Relaxed structures from a DFT study of an adlayer of Cp on Ni/Si-terminated NiSi(111)

They can include metastable forms and reference structures, such as a clean host or a free molecule. Learned potentials proposed many of the starting structures, and made any amorphous part.

A slab (C15H15Ni42Si48), relaxed in rev-vdW-DF2 with the first 51 atoms held:
120
Lattice="12.2077 0 0 -3.6401 9.4845 0 0 0 27.5" pbc="T T F"
Si 10.925 0.632 6
Si 5.643 3.794 6
Si 0.36 6.955 6
Ni 10.224 2.833 6.214
Ni 4.942 5.995 6.214
Ni -0.341 9.156 6.214
Si 5.426 0.475 6.349
Si 0.144 3.637 6.349
Si 7.069 6.798 6.349
Si 1.746 1.488 6.425
Si 8.671 4.65 6.425
Si 3.389 7.811 6.425
Ni 3.874 2.291 6.56
Ni -1.409 5.453 6.56
Ni 5.516 8.614 6.56
Si 8.455 1.331 6.774
Si 3.172 4.492 6.774
Si -2.11 7.654 6.774
Ni 6.365 2.25 7.511
Ni 1.083 5.412 7.511
Ni 8.008 8.573 7.511
Ni -0.119 1.743 7.78
Ni 6.806 4.905 7.78
Ni 1.523 8.066 7.78
Si 9.998 2.662 8.517
Si 4.716 5.824 8.517
Si -0.567 8.985 8.517
Ni 2.372 1.702 8.731
Ni 9.297 4.863 8.731
Ni 4.015 8.025 8.731
Si 6.102 0.357 8.942
Si 4.499 2.505 8.866
Si 0.82 3.518 8.942
Si -0.783 5.667 8.866
Si 7.745 6.68 8.942
Si 6.142 8.828 8.866
Ni 8.229 1.16 9.077
Ni 2.947 4.321 9.077
Ni -2.336 7.483 9.077
Si 0.603 0.2 9.291
Si 7.528 3.361 9.291
Si 2.246 6.522 9.291
Ni 10.721 1.119 10.028
Ni 5.438 4.28 10.028
Ni 0.156 7.441 10.028
Ni 4.236 0.612 10.296
Ni -1.046 3.773 10.296
Ni 5.879 6.934 10.296
Si 2.147 1.531 11.033
Si 9.072 4.692 11.033
Si 3.789 7.854 11.033
Ni 6.708 0.579 11.267
Ni 1.426 3.745 11.262
Ni 8.36 6.92 11.258
Si 8.847 1.359 11.388
Si 5.193 2.39 11.448
Si 3.572 4.522 11.399
Si -0.087 5.552 11.417
Si -1.71 7.703 11.375
Si 6.837 8.712 11.44
Ni 0.417 0.023 11.573
Ni 7.342 3.185 11.579
Ni 2.063 6.341 11.569
Si 6.647 5.406 11.734
Si -0.299 2.24 11.825
Si 1.336 8.563 11.82
Ni 9.757 3.104 12.615
Ni 4.475 6.267 12.597
Ni -0.812 9.446 12.616
Ni 3.282 2.649 12.786
Ni -1.996 5.788 12.755
Ni 4.939 8.913 12.794
Ni 0.571 5.711 13.62
Ni 7.509 8.843 13.649
Si 6.56 0.296 13.651
Ni 5.882 2.539 13.667
Si 1.272 3.478 13.653
Si 8.2 6.602 13.657
Si 9.549 1.102 13.938
Ni 6.42 5.096 13.881
Si -1.029 7.444 13.926
Si 1.06 0.42 14.046
Si 4.314 4.261 14.035
Si 2.689 6.759 13.986
Ni -0.531 1.981 14.058
Si 7.995 3.556 14.067
Ni 1.096 8.318 14.051
Si 4.138 1.137 14.205
Si -1.147 4.286 14.192
Si 5.799 7.349 14.226
C 3.534 6.419 15.712
C -1.37 8.015 15.741
C 1.982 0.06 15.753
C 9.217 1.685 15.756
C 8.927 3.214 15.764
C 3.819 4.895 15.822
C 3.375 0.752 15.926
C 10.32 3.909 15.924
C 4.922 7.098 15.951
C 10.654 1.562 16.192
H 2.973 4.322 16.235
C 0.068 7.888 16.176
H 8.494 1.08 16.322
C -0.945 2.787 16.283
H -2.094 7.407 16.303
C 0.676 9.113 16.279
H 11.105 0.611 16.479
H 2.842 6.736 16.515
H 0.518 6.935 16.457
H 4.835 8.062 16.479
H 1.324 0.333 16.596
H 3.37 1.591 16.639
H 8.266 3.494 16.602
C 5.09 4.835 16.619
H 10.315 4.751 16.633
H 0.068 2.956 16.654
C 5.689 6.042 16.697
H 1.687 9.28 16.655
H 5.507 3.902 17.003
H 6.658 6.233 17.164

A slab (C20H20Ni42Si48), relaxed in rev-vdW-DF2 with the first 51 atoms held:
130
Lattice="12.2077 0 0 -3.6401 9.4845 0 0 0 27.5" pbc="T T F"
Si 10.925 0.632 6
Si 5.643 3.794 6
Si 0.36 6.955 6
Ni 10.224 2.833 6.214
Ni 4.942 5.995 6.214
Ni -0.341 9.156 6.214
Si 5.426 0.475 6.349
Si 0.144 3.637 6.349
Si 7.069 6.798 6.349
Si 1.746 1.488 6.425
Si 8.671 4.65 6.425
Si 3.389 7.811 6.425
Ni 3.874 2.291 6.56
Ni -1.409 5.453 6.56
Ni 5.516 8.614 6.56
Si 8.455 1.331 6.774
Si 3.172 4.492 6.774
Si -2.11 7.654 6.774
Ni 6.365 2.25 7.511
Ni 1.083 5.412 7.511
Ni 8.008 8.573 7.511
Ni -0.119 1.743 7.78
Ni 6.806 4.905 7.78
Ni 1.523 8.066 7.78
Si 9.998 2.662 8.517
Si 4.716 5.824 8.517
Si -0.567 8.985 8.517
Ni 2.372 1.702 8.731
Ni 9.297 4.863 8.731
Ni 4.015 8.025 8.731
Si 6.102 0.357 8.942
Si 4.499 2.505 8.866
Si 0.82 3.518 8.942
Si -0.783 5.667 8.866
Si 7.745 6.68 8.942
Si 6.142 8.828 8.866
Ni 8.229 1.16 9.077
Ni 2.947 4.321 9.077
Ni -2.336 7.483 9.077
Si 0.603 0.2 9.291
Si 7.528 3.361 9.291
Si 2.246 6.522 9.291
Ni 10.721 1.119 10.028
Ni 5.438 4.28 10.028
Ni 0.156 7.441 10.028
Ni 4.236 0.612 10.296
Ni -1.046 3.773 10.296
Ni 5.879 6.934 10.296
Si 2.147 1.531 11.033
Si 9.072 4.692 11.033
Si 3.789 7.854 11.033
Ni 8.37 6.902 11.248
Ni 6.716 0.559 11.269
Si 8.853 1.281 11.449
Si 5.206 2.384 11.42
Ni 1.429 3.757 11.413
Si 3.566 4.509 11.437
Si -1.704 7.651 11.397
Si -0.079 5.556 11.527
Si 6.815 8.692 11.47
Ni 0.415 0.008 11.563
Ni 7.34 3.149 11.574
Si -0.322 2.219 11.696
Si 6.676 5.385 11.713
Ni 2.062 6.367 11.744
Si 1.34 8.556 11.698
Ni 4.593 6.247 12.514
Ni 9.707 3.07 12.57
Ni -0.822 9.403 12.58
Ni 3.33 2.519 12.76
Ni -2 5.779 12.837
Ni 4.93 8.838 12.981
Si 8.225 6.569 13.628
Ni 7.53 8.88 13.632
Si 6.541 0.334 13.655
Ni 5.799 2.513 13.671
Ni -0.606 1.931 13.843
Si 1.295 3.211 13.789
Ni 0.382 5.723 13.838
Si 3.133 7.252 13.833
Ni 1.102 8.218 13.82
Si 1.047 0.487 13.941
Si 7.899 3.507 13.95
Si 4.31 4.266 13.928
Ni 6.39 5.102 13.88
Si -1.07 7.501 14.06
Si 9.576 1.044 14.157
Si -1.272 4.112 14.247
Si 4.139 0.955 14.269
Si 6.038 7.309 14.377
C 3.196 4.726 15.419
C 1.826 4.007 15.499
C 2.915 6.25 15.47
C 1.424 6.361 15.583
C 1.806 0.194 15.677
C 8.65 3.227 15.692
C 0.814 5.097 15.732
C 8.969 1.728 15.914
C -1.606 8.162 15.873
C 3.199 0.815 15.991
C 9.992 3.953 15.969
H 1.014 7.257 16.049
H -2.528 7.622 16.12
H 8.086 1.152 16.237
H 1.798 3.229 16.28
H 3.792 4.413 16.291
H 3.393 6.749 16.328
H 1.083 0.562 16.435
H 3.133 1.841 16.383
H 7.895 3.567 16.426
H -0.049 4.958 16.381
H 9.829 4.976 16.355
C 5.938 7.436 16.356
H 5.09 8.121 16.535
H 7.662 8.916 16.482
C 7.248 7.969 16.816
C 10.084 1.794 16.916
C 10.645 3.016 16.948
H 4.997 5.451 17.01
C -0.575 8.16 16.962
C 0.087 9.335 17.011
C 5.845 6.121 17.055
H 10.402 0.947 17.523
H -0.715 3.288 17.582
C 7.844 7.061 17.641
H -0.379 7.303 17.609
H 4.553 0.085 17.686
C 6.974 5.915 17.788
H 8.815 7.176 18.124
H 7.191 5.035 18.394

A slab (C20H20Ni42Si48), relaxed in rev-vdW-DF2 with the first 51 atoms held:
130
Lattice="12.2077 0 0 -3.6401 9.4845 0 0 0 27.5" pbc="T T F"
Si 10.925 0.632 6
Si 5.643 3.794 6
Si 0.36 6.955 6
Ni 10.224 2.833 6.214
Ni 4.942 5.995 6.214
Ni -0.341 9.156 6.214
Si 5.426 0.475 6.349
Si 0.144 3.637 6.349
Si 7.069 6.798 6.349
Si 1.746 1.488 6.425
Si 8.671 4.65 6.425
Si 3.389 7.811 6.425
Ni 3.874 2.291 6.56
Ni -1.409 5.453 6.56
Ni 5.516 8.614 6.56
Si 8.455 1.331 6.774
Si 3.172 4.492 6.774
Si -2.11 7.654 6.774
Ni 6.365 2.25 7.511
Ni 1.083 5.412 7.511
Ni 8.008 8.573 7.511
Ni -0.119 1.743 7.78
Ni 6.806 4.905 7.78
Ni 1.523 8.066 7.78
Si 9.998 2.662 8.517
Si 4.716 5.824 8.517
Si -0.567 8.985 8.517
Ni 2.372 1.702 8.731
Ni 9.297 4.863 8.731
Ni 4.015 8.025 8.731
Si 6.102 0.357 8.942
Si 4.499 2.505 8.866
Si 0.82 3.518 8.942
Si -0.783 5.667 8.866
Si 7.745 6.68 8.942
Si 6.142 8.828 8.866
Ni 8.229 1.16 9.077
Ni 2.947 4.321 9.077
Ni -2.336 7.483 9.077
Si 0.603 0.2 9.291
Si 7.528 3.361 9.291
Si 2.246 6.522 9.291
Ni 10.721 1.119 10.028
Ni 5.438 4.28 10.028
Ni 0.156 7.441 10.028
Ni 4.236 0.612 10.296
Ni -1.046 3.773 10.296
Ni 5.879 6.934 10.296
Si 2.147 1.531 11.033
Si 9.072 4.692 11.033
Si 3.789 7.854 11.033
Ni 8.361 6.896 11.236
Ni 6.729 0.582 11.263
Si 8.872 1.313 11.446
Si 5.189 2.384 11.425
Ni 1.413 3.751 11.351
Si -0.103 5.551 11.414
Si -1.711 7.659 11.411
Si 3.574 4.503 11.478
Si 6.842 8.7 11.467
Ni 0.436 0.012 11.567
Ni 7.349 3.154 11.559
Ni 2.06 6.333 11.582
Si -0.305 2.216 11.72
Si 6.62 5.395 11.739
Si 1.382 8.558 11.722
Ni 9.764 3.092 12.57
Ni -0.778 9.409 12.562
Ni 4.437 6.28 12.716
Ni 3.274 2.534 12.789
Ni -2.002 5.735 12.788
Ni 4.978 8.925 12.883
Ni 5.864 2.472 13.611
Ni 0.475 5.647 13.597
Si 8.208 6.572 13.6
Ni 7.584 8.903 13.631
Si 6.568 0.221 13.662
Ni -0.544 1.95 13.879
Si 7.938 3.588 13.876
Ni 6.368 5.126 13.898
Si -1.003 7.423 13.949
Ni 1.139 8.194 13.853
Si 1.169 0.593 13.975
Si 1.273 3.448 14.041
Si 4.345 4.159 14.002
Si 9.613 1.087 14.116
Si 2.556 6.51 14.072
Si 4.22 0.963 14.225
Si -1.182 4.14 14.291
Si 5.966 7.378 14.294
C 8.646 3.283 15.622
C 1.95 0.118 15.678
C 3.431 4.381 15.66
C -1.581 8.06 15.702
C 2.074 3.675 15.85
C 8.925 1.778 15.853
C 3.083 5.864 15.883
C 3.41 0.604 15.958
C 9.985 3.989 15.976
H -2.506 7.557 16
H 8.009 1.216 16.098
H 2.157 2.658 16.246
H 3.919 6.493 16.186
H 7.876 3.619 16.342
H 9.817 5.02 16.335
C 6.02 7.455 16.276
H 1.278 0.463 16.489
H 4.116 4.032 16.463
H 7.475 9.197 16.462
H 3.459 1.509 16.583
C -0.395 7.812 16.562
H 5.087 7.982 16.552
C 7.228 8.178 16.745
C 0.391 8.906 16.651
C 1.384 4.584 16.808
H 5.468 5.284 16.808
C 1.982 5.792 16.859
C 6.18 6.098 16.885
C 9.928 1.844 16.964
C 10.507 3.056 17.032
H -0.173 6.824 16.954
H 1.358 8.962 17.155
H 0.523 4.293 17.401
H 1.703 6.619 17.508
C 7.976 7.355 17.538
H 10.14 1.019 17.643
C 7.336 6.064 17.612
H -0.965 3.327 17.786
H 8.907 7.623 18.038
H 7.714 5.206 18.168

A slab (C20H20Ni42Si48), relaxed in rev-vdW-DF2 with the first 51 atoms held:
130
Lattice="12.2077 0 0 -3.6401 9.4845 0 0 0 27.5" pbc="T T F"
Si 10.925 0.632 6
Si 5.643 3.794 6
Si 0.36 6.955 6
Ni 10.224 2.833 6.214
Ni 4.942 5.995 6.214
Ni -0.341 9.156 6.214
Si 5.426 0.475 6.349
Si 0.144 3.637 6.349
Si 7.069 6.798 6.349
Si 1.746 1.488 6.425
Si 8.671 4.65 6.425
Si 3.389 7.811 6.425
Ni 3.874 2.291 6.56
Ni -1.409 5.453 6.56
Ni 5.516 8.614 6.56
Si 8.455 1.331 6.774
Si 3.172 4.492 6.774
Si -2.11 7.654 6.774
Ni 6.365 2.25 7.511
Ni 1.083 5.412 7.511
Ni 8.008 8.573 7.511
Ni -0.119 1.743 7.78
Ni 6.806 4.905 7.78
Ni 1.523 8.066 7.78
Si 9.998 2.662 8.517
Si 4.716 5.824 8.517
Si -0.567 8.985 8.517
Ni 2.372 1.702 8.731
Ni 9.297 4.863 8.731
Ni 4.015 8.025 8.731
Si 6.102 0.357 8.942
Si 4.499 2.505 8.866
Si 0.82 3.518 8.942
Si -0.783 5.667 8.866
Si 7.745 6.68 8.942
Si 6.142 8.828 8.866
Ni 8.229 1.16 9.077
Ni 2.947 4.321 9.077
Ni -2.336 7.483 9.077
Si 0.603 0.2 9.291
Si 7.528 3.361 9.291
Si 2.246 6.522 9.291
Ni 10.721 1.119 10.028
Ni 5.438 4.28 10.028
Ni 0.156 7.441 10.028
Ni 4.236 0.612 10.296
Ni -1.046 3.773 10.296
Ni 5.879 6.934 10.296
Si 2.147 1.531 11.033
Si 9.072 4.692 11.033
Si 3.789 7.854 11.033
Ni 8.363 6.898 11.233
Ni 6.719 0.572 11.264
Ni 1.414 3.759 11.32
Si 8.865 1.313 11.441
Si 5.19 2.387 11.41
Si -0.099 5.554 11.399
Si -1.717 7.683 11.37
Si 3.576 4.533 11.453
Si 6.84 8.701 11.475
Ni 0.429 0.019 11.565
Ni 7.352 3.157 11.557
Ni 2.058 6.337 11.582
Si -0.292 2.22 11.723
Si 6.618 5.399 11.736
Si 1.359 8.554 11.818
Ni 9.776 3.088 12.565
Ni -0.788 9.429 12.584
Ni 3.259 2.594 12.747
Ni 4.428 6.297 12.732
Ni -1.996 5.716 12.774
Ni 4.976 8.938 12.892
Si 6.553 0.253 13.649
Ni 5.872 2.51 13.594
Ni 0.47 5.644 13.584
Si 8.215 6.577 13.599
Ni 7.595 8.901 13.646
Si -1.062 7.447 13.844
Ni -0.514 1.938 13.883
Si 7.952 3.603 13.869
Ni 6.376 5.136 13.895
Si 4.344 4.193 13.985
Ni 1.1 8.236 14.042
Si 1.156 0.527 14.055
Si 9.627 1.1 14.113
Si 1.286 3.456 14.054
Si 2.541 6.518 14.084
Si 4.185 1.098 14.184
Si -1.171 4.123 14.287
Si 5.964 7.384 14.293
C 8.651 3.291 15.615
C -1.426 8.019 15.643
C 2.049 0.071 15.736
C 3.452 4.389 15.652
C 8.933 1.786 15.848
C 3.499 0.638 15.916
C 2.126 3.633 15.854
C 3.058 5.856 15.914
C 9.989 3.996 15.97
C -0.007 7.751 16.021
H 8.018 1.222 16.089
H 2.257 2.602 16.192
H 3.885 6.503 16.212
H -2.183 7.427 16.166
C 0.725 8.911 16.157
H 7.879 3.627 16.333
H 9.823 5.029 16.319
H 0.328 6.748 16.269
C 6.035 7.468 16.276
H 4.157 4.049 16.442
H 7.501 9.204 16.445
H 1.408 0.356 16.589
H 5.108 8.003 16.556
H 1.728 8.976 16.581
H 3.597 1.402 16.7
C 7.258 8.183 16.723
H 5.473 5.305 16.82
C 1.46 4.471 16.887
C 6.194 6.111 16.883
C 9.932 1.854 16.964
C 10.506 3.069 17.032
C 2.009 5.703 16.95
H 0.661 4.115 17.531
C 8.015 7.352 17.498
H 10.145 1.029 17.641
C 7.365 6.066 17.585
H 1.737 6.482 17.663
H -0.971 3.351 17.787
H 8.953 7.614 17.986
H 7.747 5.204 18.132

A slab (C25H25Ni42Si48), relaxed in rev-vdW-DF2 with the first 51 atoms held:
140
Lattice="12.2077 0 0 -3.6401 9.4845 0 0 0 27.5" pbc="T T F"
Si 10.925 0.632 6
Si 5.643 3.794 6
Si 0.36 6.955 6
Ni 10.224 2.833 6.214
Ni 4.942 5.995 6.214
Ni -0.341 9.156 6.214
Si 5.426 0.475 6.349
Si 0.144 3.637 6.349
Si 7.069 6.798 6.349
Si 1.746 1.488 6.425
Si 8.671 4.65 6.425
Si 3.389 7.811 6.425
Ni 3.874 2.291 6.56
Ni -1.409 5.453 6.56
Ni 5.516 8.614 6.56
Si 8.455 1.331 6.774
Si 3.172 4.492 6.774
Si -2.11 7.654 6.774
Ni 6.365 2.25 7.511
Ni 1.083 5.412 7.511
Ni 8.008 8.573 7.511
Ni -0.119 1.743 7.78
Ni 6.806 4.905 7.78
Ni 1.523 8.066 7.78
Si 9.998 2.662 8.517
Si 4.716 5.824 8.517
Si -0.567 8.985 8.517
Ni 2.372 1.702 8.731
Ni 9.297 4.863 8.731
Ni 4.015 8.025 8.731
Si 6.102 0.357 8.942
Si 4.499 2.505 8.866
Si 0.82 3.518 8.942
Si -0.783 5.667 8.866
Si 7.745 6.68 8.942
Si 6.142 8.828 8.866
Ni 8.229 1.16 9.077
Ni 2.947 4.321 9.077
Ni -2.336 7.483 9.077
Si 0.603 0.2 9.291
Si 7.528 3.361 9.291
Si 2.246 6.522 9.291
Ni 10.721 1.119 10.028
Ni 5.438 4.28 10.028
Ni 0.156 7.441 10.028
Ni 4.236 0.612 10.296
Ni -1.046 3.773 10.296
Ni 5.879 6.934 10.296
Si 2.147 1.531 11.033
Si 9.072 4.692 11.033
Si 3.789 7.854 11.033
Ni 6.699 0.541 11.259
Ni 8.39 6.918 11.269
Si 8.837 1.269 11.439
Si 5.222 2.381 11.383
Ni 1.438 3.744 11.358
Si 3.565 4.534 11.428
Si -1.675 7.724 11.417
Si 6.808 8.695 11.438
Ni 0.4 0.014 11.564
Ni 7.363 3.152 11.554
Si -0.058 5.54 11.587
Si -0.283 2.212 11.713
Si 6.665 5.391 11.673
Ni 2.054 6.362 11.706
Si 1.247 8.558 11.768
Ni 9.781 3.026 12.551
Ni 4.542 6.279 12.565
Ni 2.743 0.045 12.734
Ni 3.362 2.576 12.718
Ni -2.008 5.711 12.817
Ni 4.897 8.834 12.946
Si 6.52 0.323 13.626
Ni 5.866 2.567 13.586
Si 8.201 6.522 13.616
Ni 7.428 8.752 13.622
Ni 6.395 5.054 13.803
Si 2.934 7.196 13.845
Ni -0.445 1.725 13.859
Si 1.459 2.896 13.888
Si 7.965 3.525 13.901
Si 4.299 4.294 13.931
Si -1.209 7.588 13.914
Ni 0.996 8.343 13.92
Ni 0.236 5.808 13.982
Si 9.615 1.024 14.072
Si 4.225 1.13 14.261
Si -1.189 3.996 14.257
Si 5.934 7.237 14.354
Si -2.823 9.362 14.548
C 3.174 4.718 15.445
C 1.873 3.879 15.517
C 2.744 6.213 15.504
C 8.66 3.174 15.641
C 1.257 6.189 15.717
C 8.972 1.67 15.804
C 0.766 4.869 15.753
C 10.004 3.861 15.949
H 8.081 1.088 16.075
C 4.089 1.298 16.205
H 5.015 6.038 16.215
H 1.911 3.143 16.337
H 3.781 4.485 16.339
H 9.879 4.89 16.324
H 3.216 6.755 16.333
C 5.689 6.91 16.268
H 0.784 6.973 16.301
H 3.069 1.658 16.404
H 7.9 3.472 16.391
H -0.054 4.625 16.422
H -2.452 6.835 16.508
H -0.022 8.607 16.538
H 8.16 8.945 16.474
C -2.947 9.055 16.526
H 5.345 3.156 16.667
H 7.54 5.655 16.728
C 0.689 9.409 16.695
C 10.059 1.684 16.835
C 5.188 2.089 16.808
H 4.225 8.565 16.841
C 10.607 2.907 16.94
C 6.88 6.46 17.047
C -2.337 7.792 17.012
C 5.101 7.983 17.115
H 10.365 0.803 17.394
C 5.987 1.252 17.54
C 1.819 9.393 17.467
C 1.063 0.562 17.567
H 0.751 1.603 17.551
H -0.793 3.167 17.628
H 2.239 8.523 17.972
H 6.88 1.547 18.092
C 6.938 7.157 18.213
C -1.702 8.024 18.196
C 5.841 8.107 18.251
C -1.851 9.427 18.541
H -1.167 7.285 18.796
H 7.687 7.037 18.994
H 5.653 8.809 19.064
H 2.204 0.415 19.431

A slab (C25H25Ni42Si48), relaxed in rev-vdW-DF2 with the first 51 atoms held:
140
Lattice="12.2077 0 0 -3.6401 9.4845 0 0 0 27.5" pbc="T T F"
Si 10.925 0.632 6
Si 5.643 3.794 6
Si 0.36 6.955 6
Ni 10.224 2.833 6.214
Ni 4.942 5.995 6.214
Ni -0.341 9.156 6.214
Si 5.426 0.475 6.349
Si 0.144 3.637 6.349
Si 7.069 6.798 6.349
Si 1.746 1.488 6.425
Si 8.671 4.65 6.425
Si 3.389 7.811 6.425
Ni 3.874 2.291 6.56
Ni -1.409 5.453 6.56
Ni 5.516 8.614 6.56
Si 8.455 1.331 6.774
Si 3.172 4.492 6.774
Si -2.11 7.654 6.774
Ni 6.365 2.25 7.511
Ni 1.083 5.412 7.511
Ni 8.008 8.573 7.511
Ni -0.119 1.743 7.78
Ni 6.806 4.905 7.78
Ni 1.523 8.066 7.78
Si 9.998 2.662 8.517
Si 4.716 5.824 8.517
Si -0.567 8.985 8.517
Ni 2.372 1.702 8.731
Ni 9.297 4.863 8.731
Ni 4.015 8.025 8.731
Si 6.102 0.357 8.942
Si 4.499 2.505 8.866
Si 0.82 3.518 8.942
Si -0.783 5.667 8.866
Si 7.745 6.68 8.942
Si 6.142 8.828 8.866
Ni 8.229 1.16 9.077
Ni 2.947 4.321 9.077
Ni -2.336 7.483 9.077
Si 0.603 0.2 9.291
Si 7.528 3.361 9.291
Si 2.246 6.522 9.291
Ni 10.721 1.119 10.028
Ni 5.438 4.28 10.028
Ni 0.156 7.441 10.028
Ni 4.236 0.612 10.296
Ni -1.046 3.773 10.296
Ni 5.879 6.934 10.296
Si 2.147 1.531 11.033
Si 9.072 4.692 11.033
Si 3.789 7.854 11.033
Ni 6.697 0.547 11.243
Ni 8.39 6.921 11.268
Si 8.832 1.263 11.434
Si 5.193 2.384 11.417
Ni 1.437 3.752 11.396
Si -1.679 7.734 11.389
Si 6.81 8.694 11.447
Si 3.566 4.516 11.453
Si -0.057 5.556 11.539
Ni 0.403 0.019 11.567
Ni 7.346 3.151 11.561
Si -0.29 2.209 11.712
Si 6.672 5.387 11.673
Ni 2.061 6.379 11.742
Si 1.264 8.565 11.735
Ni 9.769 3.015 12.542
Ni 4.58 6.259 12.535
Ni 2.745 0.031 12.754
Ni 3.339 2.571 12.8
Ni -2.005 5.692 12.786
Ni 4.913 8.816 12.972
Si 6.543 0.354 13.602
Ni 5.831 2.56 13.627
Si 8.221 6.506 13.612
Ni 7.469 8.747 13.626
Ni 6.406 5.038 13.804
Si 3.076 7.299 13.812
Si -1.199 7.541 13.847
Ni -0.418 1.734 13.862
Si 1.352 3.167 13.869
Si 7.944 3.473 13.92
Ni 0.286 5.757 13.891
Ni 1.019 8.238 13.851
Si 4.295 4.311 13.977
Si 9.65 1.02 14.063
Si -1.193 3.996 14.214
Si 4.255 1.035 14.326
Si 5.984 7.225 14.377
Si -2.746 9.408 14.485
C 1.834 4.068 15.542
C 3.163 4.854 15.454
C 2.792 6.362 15.469
C 8.697 3.156 15.645
C 1.29 6.408 15.618
C 9.048 1.661 15.807
C 0.765 5.103 15.759
C 10.032 3.877 15.921
H 8.18 1.062 16.108
H 0.811 7.246 16.137
C 4.276 0.874 16.293
H 1.831 3.293 16.325
H 3.774 4.633 16.346
H 9.888 4.907 16.291
H 5.108 6.019 16.292
H 3.258 6.88 16.319
C 5.789 6.888 16.304
H 7.943 3.439 16.408
H -0.087 4.916 16.411
H 8.405 8.783 16.443
H 3.39 0.25 16.485
H -1.912 6.94 16.47
H 2.227 8.728 16.492
C -2.73 9.068 16.464
H 7.684 5.65 16.603
C 5.535 0.236 16.775
C 10.169 1.702 16.801
C 10.687 2.94 16.894
C 4.261 2.164 17.023
H 3.429 2.854 17.006
C 7.05 6.453 16.975
C -1.927 7.917 16.951
H 4.367 8.534 17.014
C 5.273 7.964 17.197
H 10.524 0.824 17.335
C 1.135 0.626 17.497
H 0.69 1.616 17.463
H -0.691 3.225 17.545
C 6.173 1.081 17.634
C 5.387 2.288 17.778
C 7.218 7.168 18.119
C -1.322 8.254 18.128
H 7.114 0.888 18.151
C 6.117 8.106 18.255
H 5.644 3.135 18.415
C 1.952 0.131 18.47
H -0.676 7.61 18.727
H 8.043 7.067 18.823
H 5.999 8.811 19.078
H 2.305 0.671 19.348

A slab (C25H25Ni42Si48), relaxed in rev-vdW-DF2 with the first 51 atoms held:
140
Lattice="12.2077 0 0 -3.6401 9.4845 0 0 0 27.5" pbc="T T F"
Si 10.925 0.632 6
Si 5.643 3.794 6
Si 0.36 6.955 6
Ni 10.224 2.833 6.214
Ni 4.942 5.995 6.214
Ni -0.341 9.156 6.214
Si 5.426 0.475 6.349
Si 0.144 3.637 6.349
Si 7.069 6.798 6.349
Si 1.746 1.488 6.425
Si 8.671 4.65 6.425
Si 3.389 7.811 6.425
Ni 3.874 2.291 6.56
Ni -1.409 5.453 6.56
Ni 5.516 8.614 6.56
Si 8.455 1.331 6.774
Si 3.172 4.492 6.774
Si -2.11 7.654 6.774
Ni 6.365 2.25 7.511
Ni 1.083 5.412 7.511
Ni 8.008 8.573 7.511
Ni -0.119 1.743 7.78
Ni 6.806 4.905 7.78
Ni 1.523 8.066 7.78
Si 9.998 2.662 8.517
Si 4.716 5.824 8.517
Si -0.567 8.985 8.517
Ni 2.372 1.702 8.731
Ni 9.297 4.863 8.731
Ni 4.015 8.025 8.731
Si 6.102 0.357 8.942
Si 4.499 2.505 8.866
Si 0.82 3.518 8.942
Si -0.783 5.667 8.866
Si 7.745 6.68 8.942
Si 6.142 8.828 8.866
Ni 8.229 1.16 9.077
Ni 2.947 4.321 9.077
Ni -2.336 7.483 9.077
Si 0.603 0.2 9.291
Si 7.528 3.361 9.291
Si 2.246 6.522 9.291
Ni 10.721 1.119 10.028
Ni 5.438 4.28 10.028
Ni 0.156 7.441 10.028
Ni 4.236 0.612 10.296
Ni -1.046 3.773 10.296
Ni 5.879 6.934 10.296
Si 2.147 1.531 11.033
Si 9.072 4.692 11.033
Si 3.789 7.854 11.033
Ni 6.719 0.566 11.211
Ni 8.352 6.91 11.256
Si 8.854 1.259 11.427
Si 5.169 2.379 11.433
Ni 1.412 3.746 11.391
Si -1.741 7.653 11.36
Si 3.551 4.479 11.458
Si -0.09 5.556 11.534
Ni 7.334 3.145 11.554
Si 6.829 8.706 11.558
Si -0.351 2.211 11.749
Si 6.645 5.372 11.659
Ni 2.047 6.357 11.745
Si 1.391 8.548 11.681
Ni 0.417 0.047 11.771
Ni -0.691 9.355 12.41
Ni 4.54 6.242 12.52
Ni 9.729 3.028 12.595
Ni -2.025 5.73 12.823
Ni 3.314 2.481 12.909
Ni 4.953 8.813 13.067
Si 6.601 0.382 13.531
Ni 5.82 2.581 13.63
Si 8.154 6.424 13.561
Si 1.611 1.031 13.733
Si 1.21 3.433 13.796
Ni 6.35 5.045 13.805
Si 3.079 7.29 13.823
Ni 1.065 8.282 13.842
Si 7.906 3.514 13.905
Ni 0.275 5.748 13.912
Si -1.128 7.572 13.88
Ni 7.462 8.695 13.859
Ni -0.517 1.807 13.966
Si 4.26 4.314 13.999
Si 9.528 1.119 14.143
Si -1.31 4.055 14.304
Si 4.418 1.001 14.442
Si 5.849 7.155 14.418
C 8.636 7.967 15.429
C -2.091 8.271 15.416
C 1.588 0.323 15.485
C 1.786 4.079 15.542
C 3.118 4.858 15.475
C 2.743 6.37 15.485
C 8.555 3.277 15.669
C 1.248 6.415 15.654
C 0.203 0.805 15.819
C 0.725 5.119 15.826
C 7.907 9.151 15.82
C 8.888 1.792 15.929
H 8.326 7.034 15.907
C 9.874 4.014 15.999
H 0.794 7.281 16.144
H 2.348 0.727 16.162
H 7.987 1.206 16.168
H 5.806 0.57 16.295
H 1.827 3.256 16.277
H 9.709 5.069 16.286
H 4.881 6.09 16.299
H 3.187 6.903 16.336
H -1.636 7.81 16.32
C 4.805 1.022 16.439
H 7.772 3.588 16.387
H 3.695 4.615 16.384
C 5.611 6.911 16.384
H 6.963 9.12 16.361
H 0.045 1.642 16.5
H 5.457 3.198 16.523
H -0.131 4.924 16.47
H 7.28 5.457 16.941
H 4.242 8.659 16.947
C 4.893 2.397 17
C 9.853 1.921 17.069
C 10.396 3.152 17.113
C 6.705 6.337 17.224
C 5.064 8.005 17.234
H 0.149 8.7 17.415
C 4.015 0.279 17.455
H 10.091 1.111 17.757
H -1.069 3.477 17.846
C 4.18 2.456 18.158
C 3.644 1.135 18.448
C 6.756 7 18.413
C 5.745 8.04 18.415
H 4.049 3.337 18.788
H 7.425 6.772 19.243
H 5.558 8.728 19.239
H 3.049 0.878 19.324
